Relaxed structures: P63/mmc Ru(10-11) on Pnma NiSi(111)

6 cells of Ru(10-11) on 2 of NiSi(111), with [01-1-1] along [1-10]; the film is strained by +0.3% and −3.9% in the plane and +1.5% along its normal. The learned potential PET-MAD placed the film on the substrate, for up to three pairs of terminations. DFT then relaxed up to 6 Å on each side of the interface, with the rest of the substrate held and the rest of the film rigid, and the same atoms of each slab alone.

The interface (Ni40Ru72Si40), relaxed in r2SCAN+rVV10:
152
Lattice="6.0976 0 0 2.4637 12.4527 0 0 0 38.4" pbc="T T F"
Ni 1.601 3.507 7.464
Ni 5.882 9.733 7.464
Ni 2.669 1.095 7.86
Ni 6.949 7.321 7.86
Si 4.823 1.474 8.224
Si 3.006 7.7 8.224
Si 6.86 5.252 8.524
Si 5.043 11.479 8.524
Si 3.239 4.412 8.578
Ni 4.702 6.112 8.592
Si 7.52 10.638 8.578
Ni 2.885 12.338 8.592
Ni 5.396 3.598 8.88
Ni 3.579 9.825 8.88
Si 1.026 2.068 9.016
Si 5.306 8.295 9.016
Ni 3.312 2.448 9.816
Ni 7.593 8.675 9.816
Ni 2.393 6.184 9.945
Ni 6.674 12.41 9.945
Si 0.337 0.284 10.781
Si 4.617 6.51 10.781
Ni 6.358 5.004 10.92
Ni 4.541 11.231 10.92
Si 4.96 3.248 11.117
Si 2.504 4.221 11.11
Si 3.143 9.474 11.117
Si 6.785 10.447 11.11
Ni 1.095 2.46 11.29
Ni 5.375 8.687 11.29
Si 2.808 0.916 11.48
Si 7.089 7.143 11.48
Ni 5.029 1.247 12.235
Ni 3.212 7.473 12.235
Ni 4.19 4.987 12.504
Ni 2.373 11.213 12.504
Si 6.433 5.287 13.209
Si 4.616 11.514 13.209
Ni 2.044 3.76 13.42
Ni 6.324 9.986 13.42
Si 0.635 1.997 13.563
Si 4.292 3 13.623
Si 4.916 8.223 13.563
Si 2.475 9.226 13.623
Ni 2.884 1.237 13.766
Ni 7.164 7.463 13.766
Si 2.773 5.935 14.02
Si 7.045 12.157 13.966
Ni 0.744 0.018 14.711
Ni 5.027 6.231 14.686
Ni 6.005 3.742 14.942
Ni 4.17 9.97 14.958
Si 2.172 4.042 15.696
Si 6.475 10.284 15.675
Ni 3.893 2.536 15.988
Si 6.731 7.025 16.047
Ni 2.105 8.765 16.03
Si 2.425 0.818 16.072
Si 6.104 1.763 16.144
Si 4.284 7.956 16.139
Ni 4.661 0.034 16.23
Ni 2.868 6.181 16.328
Si 4.593 4.685 16.389
Si 2.779 10.96 16.483
Ni 6.852 5.061 17.149
Ni 5.022 11.228 17.129
Ni 6.03 8.763 17.351
Ni 1.705 2.598 17.454
Ni 3.424 7.667 18.283
Ni 5.559 1.347 18.386
Si 7.933 9.324 18.406
Ni 4.648 5.339 18.463
Si 6.658 11.991 18.473
Si 1.849 0.64 18.583
Si 3.725 2.905 18.721
Si 6.135 3.551 18.672
Si 2.386 5.426 18.735
Ni 3.012 11.298 18.69
Si 6.351 6.969 18.806
Si 4.736 9.588 18.897
Ru 3.467 0.977 20.3
Ru 1.81 3.067 20.252
Ru 2.985 9.262 20.445
Ru 6.229 5.124 20.488
Ru 4.593 7.172 20.451
Ru 7.462 11.329 20.54
Ru 2.08 6.83 20.631
Ru 6.538 8.901 20.582
Ru 3.717 4.721 20.74
Ru 0.859 0.59 20.765
Ru 5.355 2.657 20.768
Ru 4.929 10.999 20.771
Ru 1.786 4.784 22.413
Ru 6.28 6.894 22.444
Ru 4.66 8.924 22.446
Ru 5.017 0.603 22.466
Ru 3.402 2.717 22.475
Ru 3.034 10.998 22.494
Ru 2.498 0.265 22.787
Ru 0.888 2.309 22.765
Ru 5.356 4.385 22.793
Ru 3.726 6.455 22.784
Ru 2.117 8.54 22.813
Ru 6.582 10.592 22.804
Ru 0.584 0.327 24.549
Ru 5.067 2.404 24.535
Ru 3.451 4.473 24.549
Ru 1.824 6.55 24.537
Ru 6.292 8.621 24.543
Ru 4.682 10.715 24.547
Ru 2.549 2.009 24.861
Ru 0.93 4.088 24.856
Ru 5.399 6.159 24.867
Ru 3.775 8.227 24.865
Ru 2.157 10.302 24.875
Ru 6.636 12.382 24.879
Ru 2.253 0.008 26.603
Ru 0.631 2.083 26.603
Ru 5.107 4.159 26.603
Ru 3.485 6.234 26.603
Ru 1.863 8.31 26.603
Ru 6.339 10.385 26.603
Ru 4.21 1.687 26.93
Ru 2.588 3.763 26.93
Ru 7.063 5.838 26.93
Ru 5.441 7.914 26.93
Ru 3.82 9.989 26.93
Ru 8.295 12.065 26.93
Ru 2.288 1.757 28.707
Ru 6.764 3.833 28.707
Ru 5.142 5.908 28.707
Ru 3.52 7.984 28.707
Ru 7.996 10.059 28.707
Ru 6.374 12.135 28.707
Ru 5.87 1.373 29.001
Ru 4.248 3.448 29.001
Ru 2.626 5.523 29.001
Ru 7.102 7.599 29.001
Ru 5.48 9.674 29.001
Ru 3.858 11.75 29.001
Ru 3.926 1.402 30.723
Ru 2.304 3.477 30.723
Ru 6.78 5.553 30.723
Ru 5.158 7.628 30.723
Ru 3.536 9.704 30.723
Ru 8.012 11.779 30.723
Ru 1.402 1.033 30.989
Ru 5.878 3.108 30.989
Ru 4.256 5.184 30.989
Ru 2.634 7.259 30.989
Ru 7.11 9.335 30.989
Ru 5.488 11.41 30.989

The strained slab of P63/mmc Ru(10-11) alone (Ru72), relaxed in r2SCAN+rVV10:
72
Lattice="6.0976 0 0 2.4637 12.4527 0 0 0 24" pbc="T T F"
Ru 3.372 0.937 6.747
Ru 1.75 3.013 6.747
Ru 6.226 5.088 6.747
Ru 4.604 7.164 6.747
Ru 2.982 9.239 6.747
Ru 7.458 11.315 6.747
Ru 0.848 0.583 7.022
Ru 5.324 2.658 7.022
Ru 3.702 4.734 7.022
Ru 2.08 6.809 7.022
Ru 6.556 8.884 7.022
Ru 4.934 10.96 7.022
Ru 5.024 0.616 8.725
Ru 3.402 2.691 8.725
Ru 1.781 4.767 8.725
Ru 6.256 6.842 8.725
Ru 4.634 8.918 8.725
Ru 3.012 10.993 8.725
Ru 2.511 0.238 9.022
Ru 0.889 2.313 9.022
Ru 5.365 4.388 9.022
Ru 3.743 6.464 9.022
Ru 2.121 8.539 9.022
Ru 6.597 10.615 9.022
Ru 0.592 0.314 10.806
Ru 5.067 2.389 10.806
Ru 3.446 4.465 10.806
Ru 1.824 6.54 10.806
Ru 6.299 8.616 10.806
Ru 4.677 10.691 10.806
Ru 2.544 1.994 11.135
Ru 0.922 4.069 11.135
Ru 5.398 6.145 11.135
Ru 3.776 8.22 11.135
Ru 2.154 10.296 11.135
Ru 6.63 12.371 11.135
Ru 0.629 2.07 12.866
Ru 5.105 4.145 12.866
Ru 3.483 6.22 12.866
Ru 1.861 8.296 12.866
Ru 6.337 10.371 12.866
Ru 4.715 12.447 12.866
Ru 4.208 1.673 13.193
Ru 2.586 3.749 13.193
Ru 7.061 5.824 13.193
Ru 5.439 7.9 13.193
Ru 3.817 9.975 13.193
Ru 8.293 12.051 13.193
Ru 2.286 1.743 14.97
Ru 6.762 3.819 14.97
Ru 5.14 5.894 14.97
Ru 3.518 7.97 14.97
Ru 7.994 10.045 14.97
Ru 6.372 12.121 14.97
Ru 5.868 1.359 15.264
Ru 4.246 3.434 15.264
Ru 2.624 5.509 15.264
Ru 7.1 7.585 15.264
Ru 5.478 9.66 15.264
Ru 3.856 11.736 15.264
Ru 3.924 1.388 16.986
Ru 2.302 3.463 16.986
Ru 6.778 5.539 16.986
Ru 5.156 7.614 16.986
Ru 3.534 9.69 16.986
Ru 8.009 11.765 16.986
Ru 1.4 1.019 17.252
Ru 5.876 3.094 17.252
Ru 4.254 5.17 17.252
Ru 2.632 7.245 17.252
Ru 7.108 9.321 17.252
Ru 5.486 11.396 17.252

The interface (Ni40Ru72Si40), relaxed in r2SCAN+rVV10:
152
Lattice="6.0976 0 0 2.4637 12.4527 0 0 0 38.4" pbc="T T F"
Ni 2.74 0.942 7.577
Ni 7.02 7.168 7.577
Si 4.907 1.406 7.866
Si 3.09 7.633 7.866
Si 6.986 5.046 8.053
Si 5.169 11.272 8.053
Si 3.219 4.424 8.195
Ni 4.796 6.068 8.185
Si 7.499 10.65 8.195
Ni 2.979 12.294 8.185
Ni 5.401 3.553 8.448
Ni 3.584 9.779 8.448
Si 1.106 2.139 8.523
Si 5.387 8.365 8.523
Ni 3.313 2.45 9.384
Ni 7.594 8.677 9.384
Ni 2.422 6.186 9.594
Ni 6.703 12.412 9.594
Si 0.356 0.308 10.345
Si 4.637 6.534 10.345
Ni 6.357 5 10.491
Ni 4.54 11.226 10.491
Si 4.959 3.247 10.703
Si 2.502 4.207 10.707
Si 3.142 9.473 10.703
Si 6.783 10.433 10.707
Ni 1.093 2.459 10.875
Ni 5.373 8.685 10.875
Si 2.802 0.918 11.065
Si 7.083 7.145 11.065
Ni 5.034 1.245 11.819
Ni 3.217 7.471 11.819
Ni 4.192 4.991 12.082
Ni 2.376 11.217 12.082
Si 6.433 5.287 12.79
Si 4.616 11.514 12.79
Ni 2.044 3.76 13.001
Ni 6.324 9.986 13.001
Si 0.635 1.997 13.144
Si 4.916 8.223 13.144
Si 4.292 3 13.203
Si 2.475 9.226 13.203
Ni 2.884 1.237 13.346
Ni 7.164 7.463 13.346
Si 2.776 5.936 13.557
Si 7.056 12.162 13.557
Ni 0.754 0.022 14.288
Ni 5.017 6.2 14.292
Ni 4.193 9.994 14.508
Ni 5.951 3.744 14.57
Si 6.447 10.301 15.246
Si 2.123 4.056 15.372
Ni 2.071 8.749 15.378
Ni 3.864 2.518 15.625
Si 6.762 6.932 15.603
Si 4.343 7.986 15.61
Si 2.418 0.8 15.699
Si 6.091 1.761 15.713
Ni 4.668 0.004 15.84
Ni 2.874 6.232 15.89
Si 2.8 10.966 16.006
Si 4.51 4.674 16.171
Ni 6.679 4.997 16.745
Ni 5.049 11.248 16.732
Ni 6.149 8.696 16.848
Ni 1.656 2.493 17.093
Si 2.462 8.93 17.54
Ni 4.236 7.67 17.831
Ni 5.604 1.262 17.942
Si 3.758 2.739 18.244
Ni 2.976 11.18 18.239
Si 6.73 11.891 18.163
Ni 2.281 4.54 18.33
Si 6.321 6.78 18.335
Ni 4.672 5.092 18.414
Si 1.759 0.632 18.549
Si 4.854 9.81 18.522
Si 6.269 3.334 18.676
Ni 7.072 9.722 18.802
Si 2.693 6.668 18.853
Ru 3.671 0.899 19.984
Ru 3.186 9.166 20.094
Ru 2.041 2.945 20.304
Ru 6.518 5.072 20.287
Ru 4.845 7.087 20.331
Ru 7.718 11.319 20.429
Ru 6.176 1.284 20.564
Ru 4.56 3.35 20.559
Ru 7.351 7.52 20.552
Ru 4.139 11.63 20.594
Ru 2.92 5.367 20.72
Ru 5.724 9.588 20.774
Ru 2.031 1.227 22.296
Ru 6.487 3.287 22.295
Ru 4.885 5.385 22.346
Ru 3.223 7.473 22.327
Ru 7.72 9.527 22.35
Ru 6.069 11.624 22.358
Ru 4.547 1.647 22.637
Ru 2.907 3.663 22.689
Ru 1.29 5.783 22.67
Ru 5.74 7.846 22.688
Ru 4.116 9.941 22.681
Ru 2.531 12.027 22.684
Ru 0.348 1.541 24.392
Ru 4.829 3.61 24.42
Ru 3.198 5.686 24.415
Ru 1.571 7.764 24.43
Ru 6.052 9.856 24.408
Ru 4.427 11.912 24.441
Ru 2.865 1.926 24.725
Ru 1.25 4.011 24.733
Ru 4.095 8.159 24.738
Ru 5.709 6.072 24.763
Ru 2.465 10.236 24.763
Ru 6.954 12.315 24.753
Ru 4.782 1.856 26.482
Ru 3.16 3.932 26.482
Ru 1.538 6.007 26.482
Ru 6.014 8.083 26.482
Ru 4.392 10.158 26.482
Ru 2.77 12.233 26.482
Ru 2.826 0.177 26.809
Ru 1.204 2.252 26.809
Ru 5.679 4.328 26.809
Ru 4.057 6.403 26.809
Ru 2.436 8.479 26.809
Ru 6.911 10.554 26.809
Ru 4.747 0.107 28.585
Ru 3.125 2.182 28.585
Ru 1.503 4.258 28.585
Ru 5.979 6.333 28.585
Ru 4.357 8.409 28.585
Ru 2.735 10.484 28.585
Ru 1.165 0.492 28.88
Ru 5.641 2.567 28.88
Ru 4.019 4.643 28.88
Ru 2.397 6.718 28.88
Ru 6.873 8.794 28.88
Ru 5.251 10.869 28.88
Ru 3.109 0.462 30.602
Ru 1.487 2.538 30.602
Ru 5.963 4.613 30.602
Ru 4.341 6.689 30.602
Ru 2.719 8.764 30.602
Ru 7.195 10.84 30.602
Ru 5.633 0.831 30.867
Ru 4.011 2.907 30.867
Ru 2.389 4.982 30.867
Ru 6.865 7.058 30.867
Ru 5.243 9.133 30.867
Ru 3.621 11.209 30.867

The interface (Ni40Ru72Si40), relaxed in r2SCAN+rVV10:
152
Lattice="6.0976 0 0 2.4637 12.4527 0 0 0 38.4" pbc="T T F"
Si 3.081 2.707 7.561
Si 7.362 8.934 7.561
Si 0.781 0.235 7.741
Si 1.303 5.717 7.73
Si 5.062 6.461 7.741
Si 5.584 11.944 7.73
Ni 4.714 1.145 7.753
Ni 2.897 7.371 7.753
Ni 3.524 4.868 8.002
Ni 7.805 11.094 8.002
Si 5.37 3.432 8.132
Si 3.553 9.659 8.132
Ni 1.428 3.71 8.869
Ni 5.708 9.936 8.869
Ni 2.388 1.226 9.19
Ni 6.668 7.452 9.19
Si 4.646 1.576 9.934
Si 2.829 7.802 9.934
Ni 0.241 0.023 10.101
Ni 4.521 6.249 10.101
Si 3.125 4.47 10.248
Si 7.406 10.696 10.248
Si 6.778 5.456 10.284
Si 4.961 11.682 10.284
Ni 5.377 3.718 10.5
Ni 3.56 9.944 10.5
Si 0.983 2.192 10.646
Si 5.264 8.418 10.646
Ni 3.217 2.489 11.419
Ni 7.498 8.715 11.419
Ni 4.185 0.007 11.654
Ni 2.368 6.234 11.654
Si 0.335 0.31 12.381
Si 4.616 6.536 12.381
Ni 6.324 5.009 12.593
Ni 4.508 11.235 12.593
Si 4.916 3.246 12.736
Si 3.099 9.472 12.736
Si 2.475 4.249 12.795
Si 6.756 10.476 12.795
Ni 1.067 2.486 12.938
Ni 5.347 8.712 12.938
Si 2.776 0.959 13.15
Si 7.056 7.185 13.15
Ni 3.208 7.489 13.844
Ni 5.022 1.266 13.862
Ni 4.189 5.002 14.136
Ni 2.369 11.239 14.131
Si 6.39 5.293 14.945
Si 4.581 11.536 14.931
Ni 2.02 3.78 15.015
Ni 6.288 9.995 14.987
Si 0.625 1.96 15.288
Si 4.292 3.017 15.317
Si 4.914 8.17 15.269
Si 2.503 9.251 15.256
Ni 2.872 1.254 15.44
Ni 7.164 7.484 15.406
Si 2.846 6.043 15.617
Si 7.147 12.28 15.652
Ni 0.808 -0.001 16.544
Ni 5.035 6.228 16.511
Ni 4.231 9.904 16.637
Ni 5.988 3.659 16.66
Si 6.478 10.448 17.125
Si 2.132 4.301 17.183
Ni 2.114 8.775 17.442
Ni 3.848 2.643 17.571
Si 6.669 7.22 17.748
Si 2.477 0.896 17.877
Ni 2.774 6.33 17.896
Ni 7.143 12.413 17.958
Si 5.934 1.781 18.101
Si 2.703 10.74 18.195
Si 4.194 8.035 18.294
Ni 6.517 5.181 18.442
Si 4.299 4.723 18.488
Ni 1.652 2.804 18.619
Ni 4.9 11.307 18.618
Ni 6.163 9.15 18.765
Ru 4.92 1.148 20.268
Ru 3.365 3.185 20.321
Ru 6.182 7.216 20.271
Ru 2.892 11.519 20.346
Ru 1.759 5.193 20.378
Ru 4.463 9.402 20.379
Ru 2.377 0.756 20.5
Ru 3.638 6.908 20.5
Ru 1.96 9.038 20.498
Ru 6.464 11.122 20.574
Ru 5.308 4.848 20.686
Ru 0.743 2.792 20.756
Ru 0.48 0.777 22.318
Ru 1.72 7.011 22.268
Ru 6.177 9.069 22.284
Ru 4.558 11.163 22.304
Ru 4.936 2.84 22.403
Ru 3.366 4.926 22.36
Ru 4.036 0.368 22.643
Ru 5.289 6.604 22.648
Ru 8.128 10.73 22.621
Ru 2.43 2.435 22.68
Ru 6.943 4.534 22.692
Ru 3.654 8.666 22.666
Ru 2.141 0.457 24.416
Ru 0.518 2.537 24.434
Ru 5.002 4.618 24.431
Ru 3.367 6.68 24.421
Ru 1.742 8.76 24.411
Ru 6.228 10.837 24.397
Ru 5.712 0.062 24.733
Ru 6.949 6.306 24.739
Ru 5.321 8.369 24.727
Ru 3.696 10.435 24.734
Ru 4.099 2.139 24.767
Ru 2.476 4.215 24.756
Ru 3.798 0.14 26.479
Ru 2.176 2.215 26.479
Ru 6.652 4.29 26.479
Ru 5.03 6.366 26.479
Ru 3.408 8.441 26.479
Ru 7.884 10.517 26.479
Ru 5.755 1.819 26.806
Ru 4.133 3.894 26.806
Ru 2.511 5.97 26.806
Ru 6.987 8.045 26.806
Ru 5.364 10.12 26.806
Ru 3.743 12.196 26.806
Ru 3.833 1.889 28.582
Ru 2.211 3.964 28.582
Ru 6.687 6.04 28.582
Ru 5.065 8.115 28.582
Ru 3.443 10.191 28.582
Ru 7.919 12.266 28.582
Ru 1.317 1.504 28.877
Ru 5.793 3.58 28.877
Ru 4.171 5.655 28.877
Ru 2.549 7.73 28.877
Ru 7.025 9.806 28.877
Ru 5.403 11.881 28.877
Ru 5.471 1.533 30.599
Ru 3.849 3.609 30.599
Ru 2.227 5.684 30.599
Ru 6.703 7.76 30.599
Ru 5.081 9.835 30.599
Ru 3.459 11.911 30.599
Ru 2.947 1.164 30.864
Ru 1.325 3.24 30.864
Ru 5.801 5.315 30.864
Ru 4.179 7.391 30.864
Ru 2.557 9.466 30.864
Ru 7.033 11.542 30.864
